Relaxed structures: I41/amd Sn(100) on Pm-3m MgPd(110)

3 cells of Sn(100) on 4 of MgPd(110), with [001] along [001]; the film is strained by +1.5% and −1.4% in the plane and −0.3% along its normal. The learned potential PET-MAD placed the film on the substrate, for up to three pairs of terminations. DFT then relaxed up to 6 Å on each side of the interface, with the rest of the substrate held and the rest of the film rigid, and the same atoms of each slab alone.

The interface (Mg24Pd24Sn24), relaxed in r2SCAN+rVV10:
72
Lattice="3.1422 0 0 0 17.775 0 0 0 35.84" pbc="T T F"
Mg 3.142 2.223 6.89
Mg 3.142 6.667 6.89
Mg 3.142 11.111 6.89
Mg 3.142 15.555 6.89
Pd 1.571 0.001 7.119
Pd 1.571 4.445 7.119
Pd 1.571 8.888 7.119
Pd 1.571 13.332 7.119
Mg 0 -0.001 9.216
Pd 1.571 2.221 9.181
Mg 0 4.442 9.216
Pd 1.571 6.665 9.181
Mg 0 8.886 9.216
Pd 1.571 11.108 9.181
Mg 0 13.33 9.216
Pd 1.571 15.552 9.181
Pd 1.571 0 11.4
Mg 0 2.222 11.4
Pd 1.571 4.444 11.4
Mg 0 6.666 11.4
Pd 1.571 8.887 11.4
Mg 0 11.109 11.4
Pd 1.571 13.331 11.4
Mg 0 15.553 11.4
Mg 3.139 0.006 13.632
Mg 0.004 4.434 13.632
Pd 1.577 6.664 13.628
Mg 0.004 8.893 13.632
Mg 3.139 13.322 13.631
Pd 1.566 15.552 13.628
Pd 1.571 2.22 13.669
Pd 1.571 11.108 13.669
Mg 0.017 6.662 15.839
Mg 3.128 15.549 15.839
Pd 1.562 0.007 15.855
Mg 0.001 2.218 15.937
Pd 1.581 4.429 15.855
Pd 1.581 8.895 15.856
Mg 0.001 11.105 15.937
Pd 1.562 13.316 15.855
Mg 3.125 0.002 18.057
Mg 0.018 4.43 18.058
Pd 1.607 6.659 18.05
Mg 0.018 8.889 18.058
Mg 3.125 13.318 18.057
Pd 1.54 15.547 18.05
Pd 1.572 2.216 18.226
Pd 1.572 11.103 18.225
Sn 0.077 6.661 20.343
Sn 3.076 15.549 20.342
Sn 1.537 0.704 20.629
Sn 1.601 3.731 20.629
Sn 1.602 9.591 20.629
Sn 1.537 12.618 20.628
Sn 0.056 6.661 23.319
Sn 3.085 15.549 23.318
Sn 0.102 0.742 23.366
Sn 3.027 3.694 23.366
Sn 3.029 9.629 23.365
Sn 0.108 12.581 23.366
Sn 1.405 0.733 26.223
Sn 1.741 3.695 26.222
Sn 1.405 6.658 26.223
Sn 1.741 9.62 26.222
Sn 1.405 12.583 26.223
Sn 1.741 15.545 26.222
Sn 0.013 0.742 28.964
Sn 3.101 3.701 28.967
Sn 0.013 6.667 28.964
Sn 3.101 9.626 28.967
Sn 0.013 12.592 28.964
Sn 3.101 15.551 28.967

The strained slab of I41/amd Sn(100) alone (Sn24), relaxed in r2SCAN+rVV10:
24
Lattice="3.1422 0 0 0 17.775 0 0 0 21.6" pbc="T T F"
Sn 1.568 0.738 6.611
Sn 1.549 3.701 6.611
Sn 1.566 6.663 6.611
Sn 1.55 9.626 6.611
Sn 1.568 12.588 6.611
Sn 1.555 15.55 6.611
Sn 0.128 0.734 9.32
Sn 2.989 3.696 9.321
Sn 0.128 6.659 9.32
Sn 2.989 9.621 9.321
Sn 0.128 12.584 9.32
Sn 2.987 15.546 9.322
Sn 1.399 0.732 12.27
Sn 1.735 3.693 12.268
Sn 1.399 6.657 12.27
Sn 1.735 9.618 12.268
Sn 1.399 12.582 12.27
Sn 1.735 15.543 12.268
Sn 0.007 0.741 15.01
Sn 3.094 3.7 15.013
Sn 0.007 6.666 15.01
Sn 3.094 9.625 15.013
Sn 0.007 12.591 15.01
Sn 3.094 15.55 15.013
